Relaxed crystal structures

W2Fe7Ga3 (Immm), relaxed in r2SCAN:
{"group": "Immm", "cell": {"a": 4.149, "b": 12.421, "c": 5.91}, "sites": [["Fe", "2a", 0, 0, 0], ["W", "4g", 0, 0.3342, 0], ["Ga", "2c", 0.5, 0.5, 0], ["Ga", "4h", 0, 0.3315, 0.5], ["Fe", "4j", 0.5, 0, 0.2415], ["Fe", "8l", 0, 0.1643, 0.2461]]}
